Relaxed structures: Pm-3m ThTe(110) on P63/mmc Ti2AlN(0001)

4 cells of ThTe(110) on 11 of Ti2AlN(0001), with [001] along [5-4-10]; the film is strained by +3.5% and −2.9% in the plane and −0.2% along its normal. The learned potential PET-MAD placed the film on the substrate, for up to three pairs of terminations. DFT then relaxed up to 6 Å on each side of the interface, with the rest of the substrate held and the rest of the film rigid, and the same atoms of each slab alone.

The interface (22 Al, 22 N, 20 Te, 20 Th and 44 Ti atoms), relaxed in r2SCAN+rVV10:
128
Lattice="-1.4876 7.7296 0 -10.413 -2.5765 0 0 0 38.4" pbc="T T F"
Al -10.412 -0.862 6.716
Al -7.437 -0.862 6.716
Al -4.462 -0.862 6.716
Al -8.924 1.715 6.716
Al -5.949 1.715 6.716
Al -2.974 1.715 6.716
Al -10.412 4.291 6.716
Al -7.437 4.291 6.716
Al -4.462 4.291 6.716
Al -1.486 4.291 6.716
Al -2.974 6.868 6.716
Ti -8.926 -1.719 8.944
Ti -10.413 0.858 8.944
Ti -7.438 0.858 8.944
Ti -4.463 0.858 8.944
Ti -1.488 0.858 8.944
Ti -8.926 3.434 8.944
Ti -5.95 3.434 8.944
Ti -2.975 3.434 8.944
Ti -7.438 6.011 8.944
Ti -4.463 6.011 8.944
Ti -1.488 6.011 8.944
N -8.927 0.001 10.116
N -5.951 0.001 10.116
N -2.976 0.001 10.116
N -0.001 0.001 10.116
N -10.414 2.577 10.116
N -7.439 2.577 10.116
N -4.464 2.577 10.116
N -1.489 2.577 10.116
N -8.927 5.154 10.116
N -5.951 5.154 10.116
N -2.976 5.154 10.116
Ti -10.414 -0.859 11.277
Ti -7.439 -0.859 11.277
Ti -4.464 -0.859 11.277
Ti -8.926 1.718 11.277
Ti -5.951 1.718 11.277
Ti -2.976 1.718 11.277
Ti -10.414 4.294 11.277
Ti -7.439 4.294 11.277
Ti -4.464 4.294 11.277
Ti -1.488 4.294 11.277
Ti -2.976 6.871 11.277
Al -8.925 -1.718 13.483
Al -10.413 0.859 13.483
Al -7.438 0.859 13.483
Al -4.463 0.859 13.483
Al -1.488 0.859 13.483
Al -8.925 3.435 13.483
Al -5.95 3.435 13.483
Al -2.975 3.435 13.483
Al -7.438 6.012 13.483
Al -4.463 6.012 13.483
Al -1.488 6.012 13.483
Ti -10.407 -0.861 15.729
Ti -7.458 -0.852 15.7
Ti -4.446 -0.84 15.714
Ti -8.931 1.715 15.742
Ti -5.94 1.735 15.742
Ti -2.995 1.72 15.741
Ti -10.414 4.275 15.733
Ti -7.434 4.284 15.695
Ti -4.459 4.295 15.726
Ti -1.475 4.316 15.726
Ti -2.972 6.856 15.731
N -5.955 0.028 16.849
N -8.946 5.136 16.842
N -8.932 -0.034 16.906
N -2.993 0.007 16.906
N -10.397 2.557 16.941
N -7.433 2.572 16.876
N -4.476 2.572 16.947
N -1.481 2.596 16.856
N -11.893 5.139 16.874
N -5.931 5.16 16.866
N -2.965 5.165 16.913
Ti -7.459 6.023 17.882
Ti -1.486 0.844 17.972
Ti -2.942 3.451 18
Ti -8.91 -1.766 18.098
Ti -10.426 0.818 18.074
Ti -7.448 0.818 18.051
Ti -8.87 3.449 18.068
Ti -5.985 3.472 18.058
Ti -4.458 6.045 18.08
Ti -1.471 6.009 18.111
Ti -4.521 0.842 18.154
Te -9.242 -0.225 20.552
Te -10.164 3.587 20.597
Te -4.848 4.698 20.588
Th -7.787 6.122 20.713
Th -7.08 2.276 20.812
Th -1.845 3.532 20.793
Th -2.779 7.389 20.781
Te -4.171 0.963 20.936
Th -9.727 1.59 23.43
Th -10.459 5.474 23.408
Te -6.766 0.286 23.546
Te -1.525 1.612 23.549
Th -4.498 2.906 23.475
Te -7.498 4.178 23.524
Te -2.282 5.472 23.517
Th -5.278 6.751 23.511
Te -9.348 -0.334 26.194
Te -4.142 0.954 26.194
Th -7.117 2.242 26.194
Te -10.092 3.531 26.194
Th -1.91 3.531 26.194
Te -4.885 4.819 26.194
Th -7.861 6.107 26.194
Th -2.654 7.395 26.194
Te -6.747 0.311 28.863
Th -9.719 1.608 28.921
Te -1.54 1.6 28.863
Th -4.513 2.896 28.921
Te -7.491 4.176 28.863
Th -10.463 5.473 28.921
Te -2.284 5.464 28.863
Th -5.256 6.761 28.921
Th -7.118 2.25 31.386
Th -1.911 3.538 31.386
Th -7.861 6.114 31.386
Th -2.655 7.403 31.386
Te -9.347 -0.325 31.752
Te -4.14 0.963 31.752
Te -10.091 3.54 31.752
Te -4.884 4.828 31.752

The strained slab of Pm-3m ThTe(110) alone (20 Te and 20 Th atoms), relaxed in r2SCAN+rVV10:
40
Lattice="-1.4876 7.7296 0 -10.413 -2.5765 0 0 0 25.6" pbc="T T F"
Te -9.219 -0.398 7.226
Te -4.013 0.89 7.226
Te -9.963 3.467 7.226
Te -4.757 4.755 7.226
Th -6.989 2.178 7.529
Th -1.782 3.466 7.529
Th -7.733 6.042 7.529
Th -2.526 7.331 7.529
Th -9.59 1.533 10.042
Th -4.384 2.821 10.042
Th -10.334 5.398 10.042
Th -5.127 6.686 10.042
Te -6.615 0.245 10.073
Te -1.409 1.533 10.073
Te -7.359 4.109 10.073
Te -2.152 5.398 10.073
Te -9.218 -0.401 12.8
Te -4.011 0.887 12.8
Th -6.987 2.175 12.8
Te -9.962 3.463 12.8
Th -1.78 3.463 12.8
Te -4.755 4.752 12.8
Th -7.73 6.04 12.8
Th -2.524 7.328 12.8
Te -6.617 0.244 15.469
Th -9.589 1.541 15.527
Te -1.41 1.532 15.469
Th -4.382 2.829 15.527
Te -7.36 4.109 15.469
Th -10.332 5.405 15.527
Te -2.154 5.397 15.469
Th -5.126 6.694 15.527
Th -6.987 2.183 17.991
Th -1.781 3.471 17.991
Th -7.731 6.047 17.991
Th -2.525 7.336 17.991
Te -9.216 -0.392 18.358
Te -4.01 0.896 18.358
Te -9.96 3.473 18.358
Te -4.754 4.761 18.358

The interface (22 Al, 22 N, 20 Te, 20 Th and 44 Ti atoms), relaxed in r2SCAN+rVV10:
128
Lattice="-1.4876 7.7296 0 -10.413 -2.5765 0 0 0 38.4" pbc="T T F"
Ti -10.412 -0.863 6.668
Ti -7.437 -0.863 6.668
Ti -4.462 -0.863 6.668
Ti -8.925 1.714 6.668
Ti -5.95 1.714 6.668
Ti -2.974 1.714 6.668
Ti -10.412 4.29 6.668
Ti -7.437 4.29 6.668
Ti -4.462 4.29 6.668
Ti -1.487 4.29 6.668
Ti -2.974 6.867 6.668
N -8.925 0.001 7.825
N -5.95 0.001 7.825
N -2.975 0.001 7.825
N 0 0.001 7.825
N -10.413 2.577 7.825
N -7.438 2.577 7.825
N -4.463 2.577 7.825
N -1.488 2.577 7.825
N -8.925 5.154 7.825
N -5.95 5.154 7.825
N -2.975 5.154 7.825
Ti -8.924 -1.719 8.978
Ti -10.412 0.857 8.978
Ti -7.436 0.857 8.978
Ti -4.461 0.857 8.978
Ti -1.486 0.857 8.978
Ti -8.924 3.434 8.978
Ti -5.949 3.434 8.978
Ti -2.974 3.434 8.978
Ti -7.437 6.01 8.978
Ti -4.461 6.01 8.978
Ti -1.486 6.01 8.978
Al -10.413 -0.859 11.198
Al -7.438 -0.859 11.198
Al -4.463 -0.859 11.198
Al -8.925 1.718 11.198
Al -5.95 1.718 11.198
Al -2.975 1.718 11.198
Al -10.413 4.294 11.198
Al -7.438 4.294 11.198
Al -4.463 4.294 11.198
Al -1.488 4.294 11.198
Al -2.975 6.871 11.198
Ti -8.932 -1.719 13.403
Ti -10.42 0.859 13.422
Ti -7.441 0.86 13.409
Ti -4.455 0.862 13.421
Ti -1.494 0.855 13.437
Ti -8.924 3.427 13.413
Ti -5.955 3.442 13.415
Ti -2.974 3.434 13.438
Ti -7.437 6.014 13.414
Ti -4.458 6.015 13.428
Ti -1.498 6.004 13.424
N -8.921 -0.006 14.578
N -5.941 0.003 14.575
N -2.96 0.007 14.618
N -10.403 2.562 14.588
N -7.44 2.585 14.587
N -4.457 2.578 14.594
N -1.485 2.584 14.613
N -2.966 5.146 14.615
N -8.921 5.163 14.571
N -5.952 5.161 14.592
N -1.496 7.716 14.59
Ti -10.402 -0.871 15.729
Ti -7.419 -0.847 15.742
Ti -4.453 -0.836 15.744
Ti -5.949 1.718 15.73
Ti -10.395 4.293 15.698
Ti -4.463 4.298 15.748
Ti -8.907 1.702 15.762
Ti -2.956 1.74 15.803
Ti -7.449 4.319 15.772
Ti -1.461 4.303 15.804
Ti -2.967 6.848 15.807
Al -8.844 -1.726 17.856
Al -6.085 3.423 17.871
Al -10.368 0.701 18.043
Al -7.357 0.812 18.009
Al -1.502 0.772 18.022
Al -4.486 1.068 18.029
Al -9.019 3.354 17.967
Al -2.997 3.512 18.03
Al -7.376 6.044 18
Al -4.606 5.938 18.075
Al -1.377 6.159 18.058
Th -9.857 -1.669 20.694
Th -4.518 -0.442 20.747
Th -5.139 3.522 20.723
Th -10.497 2.196 20.768
Te -7.5 0.909 20.931
Te -2.289 2.209 21.048
Te -8.254 4.769 20.976
Te -3.035 6.056 21.093
Th -7.131 -1.038 23.561
Te -10.092 0.286 23.638
Th -1.921 0.259 23.61
Te -4.907 1.53 23.619
Th -7.87 2.852 23.579
Te -10.836 4.145 23.649
Th -2.666 4.133 23.611
Te -5.651 5.398 23.659
Th -9.732 -1.668 26.333
Th -4.526 -0.38 26.333
Te -7.501 0.908 26.333
Th -10.476 2.197 26.333
Te -2.294 2.197 26.333
Th -5.27 3.485 26.333
Te -8.245 4.773 26.333
Te -3.038 6.062 26.333
Te -10.106 0.266 29.002
Te -4.9 1.554 29.002
Te -10.85 4.131 29.002
Te -5.644 5.419 29.002
Th -7.128 -1.014 29.06
Th -1.922 0.274 29.06
Th -7.872 2.85 29.06
Th -2.665 4.139 29.06
Th -9.733 -1.661 31.524
Th -4.527 -0.372 31.524
Th -10.477 2.204 31.524
Th -5.27 3.492 31.524
Te -7.5 0.917 31.891
Te -2.293 2.206 31.891
Te -8.243 4.782 31.891
Te -3.037 6.071 31.891
